Relaxed structures: Pnna BiNbO4(010) on I41/amd TiO2(101)

2 cells of BiNbO4(010) on 3 of TiO2(101), with [101] along [1-3-1]; the film is strained by +2.8% and +0.0% in the plane and −1.1% along its normal. The learned potential PET-MAD placed the film on the substrate, for up to three pairs of terminations. DFT then relaxed up to 6 Å on each side of the interface, with the rest of the substrate held and the rest of the film rigid, and the same atoms of each slab alone.

The interface (16 Bi, 16 Nb, 136 O and 36 Ti atoms), relaxed in r2SCAN+rVV10:
204
Lattice="-5.678 -5.1208 0 5.678 -5.1208 0 0 0 57.6" pbc="T T F"
O -0.004 -9.292 6.952
O -1.897 -4.171 6.952
O 1.888 -4.171 6.952
O -1.895 -7.179 7.585
O 1.89 -7.179 7.585
O -0.002 -2.058 7.585
Ti -0.004 -7.681 7.806
Ti -1.896 -2.56 7.806
Ti 1.889 -2.56 7.806
O -3.788 -5.726 8.356
O -0.003 -5.726 8.356
O 3.782 -5.726 8.356
Ti -1.901 -5.349 8.374
Ti 1.884 -5.349 8.374
Ti -0.009 -0.228 8.374
O -0.002 -8.616 9.315
O -1.895 -3.495 9.315
O 1.891 -3.495 9.315
O -1.894 -5.74 10.413
O 1.891 -5.74 10.413
O -0.001 -0.619 10.413
Ti 0.004 -9.104 11.21
Ti -1.888 -3.983 11.21
Ti 1.897 -3.983 11.21
O -3.785 -3.581 11.336
O 0 -3.581 11.336
O 3.785 -3.581 11.336
O 0 -7.223 11.892
O -1.893 -2.102 11.892
O 1.893 -2.102 11.892
Ti -1.893 -6.856 12.038
Ti 1.893 -6.856 12.038
Ti 0 -1.735 12.038
O 0 -10.133 12.771
O -1.893 -5.012 12.771
O 1.893 -5.012 12.771
O -1.893 -7.189 13.942
O 1.893 -7.189 13.942
O 0 -2.068 13.942
Ti -1.893 -5.345 14.675
Ti 1.893 -5.345 14.675
Ti 0 -0.224 14.675
O -3.785 -4.978 14.822
O 0 -4.978 14.822
O 3.785 -4.978 14.822
O 0 -8.622 15.409
O -1.893 -3.501 15.409
O 1.893 -3.501 15.409
Ti -1.893 -8.255 15.555
Ti 1.893 -8.255 15.555
Ti 0 -3.134 15.555
O -1.893 -6.411 16.288
O 1.893 -6.411 16.288
O 0 -1.291 16.288
O -3.785 -3.467 17.46
O 0 -3.467 17.46
O 3.785 -3.467 17.46
Ti -1.893 -6.744 18.193
Ti 1.893 -6.744 18.193
Ti 0 -1.623 18.193
O -3.785 -6.377 18.339
O 0 -6.377 18.339
O 3.785 -6.377 18.339
O 0 -10.021 18.926
O -1.893 -4.9 18.926
O 1.893 -4.9 18.926
Ti -3.785 -4.533 19.072
Ti 0 -4.533 19.072
Ti 3.785 -4.533 19.072
O -1.893 -7.81 19.805
O 1.893 -7.81 19.805
O 0 -2.69 19.805
O -3.785 -4.866 20.977
O 0 -4.866 20.977
O 3.785 -4.866 20.977
Ti -1.893 -8.143 21.71
Ti 1.893 -8.143 21.71
Ti 0 -3.022 21.71
O 0.003 -7.779 21.831
O -1.892 -2.657 21.827
O 1.894 -2.672 21.854
O -1.896 -6.306 22.425
O 1.894 -6.304 22.437
O 0.009 -1.184 22.423
Ti -0.003 -5.912 22.548
Ti 3.791 -5.915 22.531
Ti -3.783 -5.895 22.577
O -3.78 -4.131 23.337
O -0.018 -4.129 23.322
O 3.812 -4.127 23.32
O -0.029 -6.37 24.445
O 3.823 -6.362 24.421
O -3.775 -6.356 24.5
Ti 0.033 -4.445 25.299
Ti 3.777 -4.443 25.284
O 1.905 -4.049 25.313
O 0.001 -9.227 25.422
Ti -3.786 -4.48 25.373
O -1.88 -4.1 25.423
Ti 0.025 -7.24 26.016
Ti -1.895 -2.135 25.963
O 1.9 -7.76 26.102
Ti 1.902 -2.13 26.076
O -1.876 -7.79 26.2
O 0.006 -2.651 26.163
O 3.691 -5.621 26.747
O -3.762 -5.615 26.844
O 0.106 -5.595 26.76
Bi -1.248 -4.313 28.844
Bi 4.529 -4.27 28.847
O 2.519 -3.469 29.152
O -3.206 -3.421 29.248
O -0.552 -7.379 29.258
O -0.587 -2.359 29.299
O 0.472 -5.028 30.298
O 3.577 -5.381 30.449
O -5.188 -5.062 30.365
O -2.125 -5.369 30.5
Nb -3.744 -4.01 30.939
Nb 1.943 -4.018 30.884
Nb -0.793 -6.733 31.059
Nb -0.806 -1.622 31.066
O -2.004 -7.994 31.628
O 0.884 -7.668 31.633
O 0.911 -2.555 31.591
O -2.023 -2.849 31.699
O 2.257 -4.863 32.696
O -0.555 -5.791 32.805
O -3.419 -4.85 32.752
O -0.557 -0.682 32.819
Bi 1.376 -6.438 33.91
Bi -1.494 -4.198 33.9
Bi 4.184 -4.198 33.9
Bi 1.376 -1.317 33.91
O -2.415 -5.763 35.049
O 3.263 -5.763 35.049
O -5.259 -4.893 35.053
O 0.419 -4.893 35.053
O -0.816 -7.887 36.119
O 2.011 -7.874 36.126
O -0.816 -2.766 36.119
O 2.011 -2.753 36.126
Nb 0.863 -9.181 36.789
Nb -1.975 -6.619 36.794
Nb 3.703 -6.619 36.794
Nb 0.863 -4.06 36.789
O -3.655 -5.326 37.464
O -0.832 -5.311 37.461
O 2.023 -5.326 37.464
O 4.846 -5.311 37.461
O 0.422 -8.323 38.532
O -2.414 -7.453 38.531
O 0.422 -3.202 38.532
O -2.414 -2.332 38.531
Bi 1.35 -6.761 39.683
Bi -1.459 -3.881 39.672
Bi 4.219 -3.881 39.672
Bi 1.35 -1.64 39.683
O -0.537 -7.434 40.819
O -3.375 -3.193 40.822
O 2.303 -3.193 40.822
O -0.537 -2.313 40.819
O -4.962 -5.332 41.9
O -2.139 -5.315 41.892
O 0.716 -5.332 41.9
O 3.539 -5.315 41.892
Nb -0.977 -6.58 42.566
Nb -3.816 -4.02 42.561
Nb 1.862 -4.02 42.561
Nb -0.977 -1.46 42.566
O -2.122 -7.893 43.227
O 0.699 -7.877 43.235
O -2.122 -2.772 43.227
O 0.699 -2.756 43.235
O -0.539 -5.753 44.307
O -3.377 -4.872 44.311
O 2.301 -4.872 44.311
O -0.539 -0.632 44.307
Bi -1.494 -4.198 45.446
Bi 4.184 -4.198 45.446
Bi 1.376 -6.438 45.457
Bi 1.376 -1.317 45.457
O -5.239 -4.85 46.528
O 0.439 -4.85 46.528
O -2.394 -5.761 46.628
O 3.284 -5.761 46.628
O 2.139 -7.966 47.623
O -0.757 -7.903 47.637
O -0.757 -2.782 47.637
O 2.139 -2.845 47.623
Nb 0.802 -9.041 48.268
Nb 0.802 -3.92 48.268
Nb -1.917 -6.59 48.392
Nb 3.761 -6.59 48.392
O -3.744 -5.415 48.903
O 1.934 -5.415 48.903
O -0.7 -5.37 48.968
O 4.978 -5.37 48.968
O 0.591 -8.207 49.992
O 0.591 -3.086 49.992
O -2.417 -7.214 50.144
O 3.26 -7.214 50.144
Bi 1.399 -6.445 50.664
Bi 1.399 -1.324 50.664

The strained slab of Pnna BiNbO4(010) alone (16 Bi, 16 Nb and 64 O atoms), relaxed in r2SCAN+rVV10:
96
Lattice="-5.678 -5.1208 0 5.678 -5.1208 0 0 0 35.84" pbc="T T F"
Bi -1.234 -4.297 7.005
Bi 4.444 -4.297 7.005
O -3.173 -3.457 7.442
O 2.505 -3.458 7.442
O -0.568 -7.528 7.54
O -0.568 -2.408 7.54
O -5.195 -5.09 8.48
O 0.482 -5.09 8.48
O -2.089 -5.37 8.656
O 3.589 -5.37 8.655
Nb -3.773 -4.045 9.123
Nb 1.905 -4.044 9.124
Nb -0.829 -6.76 9.285
Nb -0.829 -1.639 9.285
O -2.076 -7.945 9.911
O 0.846 -7.737 9.858
O -2.076 -2.824 9.911
O 0.846 -2.616 9.858
O -3.396 -4.903 10.907
O 2.282 -4.903 10.907
O -0.526 -5.797 11.007
O -0.526 -0.676 11.007
Bi 1.392 -6.461 12.113
Bi -1.478 -4.221 12.101
Bi 4.2 -4.221 12.101
Bi 1.392 -1.34 12.113
O -2.399 -5.786 13.251
O 3.279 -5.786 13.251
O -5.243 -4.916 13.255
O 0.435 -4.916 13.255
O -0.8 -7.91 14.321
O 2.027 -7.897 14.328
O -0.8 -2.789 14.321
O 2.027 -2.776 14.328
Nb 0.879 -9.204 14.991
Nb -1.959 -6.642 14.996
Nb 3.719 -6.642 14.996
Nb 0.879 -4.083 14.991
O -3.639 -5.349 15.666
O -0.816 -5.333 15.662
O 2.039 -5.349 15.666
O 4.862 -5.333 15.662
O 0.438 -8.346 16.735
O -2.398 -7.476 16.733
O 0.438 -3.225 16.735
O -2.398 -2.355 16.733
Bi 1.366 -6.784 17.884
Bi -1.443 -3.904 17.874
Bi 4.235 -3.904 17.874
Bi 1.366 -1.663 17.884
O -0.521 -7.457 19.02
O -3.359 -3.216 19.024
O 2.319 -3.216 19.024
O -0.521 -2.336 19.02
O -4.946 -5.355 20.102
O 0.732 -5.355 20.102
O -2.123 -5.338 20.094
O 3.555 -5.338 20.094
Nb -0.961 -6.603 20.767
Nb -3.8 -4.043 20.763
Nb 1.878 -4.043 20.763
Nb -0.961 -1.482 20.767
O -2.106 -7.916 21.429
O 0.716 -7.9 21.437
O -2.106 -2.795 21.429
O 0.715 -2.779 21.437
O -0.523 -5.776 22.509
O -3.361 -4.894 22.513
O 2.317 -4.894 22.513
O -0.523 -0.655 22.509
Bi -1.478 -4.221 23.648
Bi 4.2 -4.221 23.648
Bi 1.392 -6.461 23.658
Bi 1.392 -1.34 23.658
O -5.223 -4.873 24.73
O 0.455 -4.873 24.73
O -2.378 -5.784 24.83
O 3.3 -5.784 24.83
O 2.155 -7.988 25.825
O -0.741 -7.926 25.839
O 2.155 -2.868 25.825
O -0.741 -2.805 25.839
Nb 0.818 -9.064 26.47
Nb 0.818 -3.943 26.47
Nb -1.901 -6.612 26.594
Nb 3.777 -6.612 26.594
O -3.728 -5.438 27.105
O 1.95 -5.438 27.105
O -0.684 -5.392 27.17
O 4.994 -5.392 27.17
O 0.606 -8.23 28.194
O 0.606 -3.109 28.194
O -2.402 -7.237 28.346
O 3.276 -7.237 28.346
Bi 1.415 -6.468 28.866
Bi 1.415 -1.347 28.866
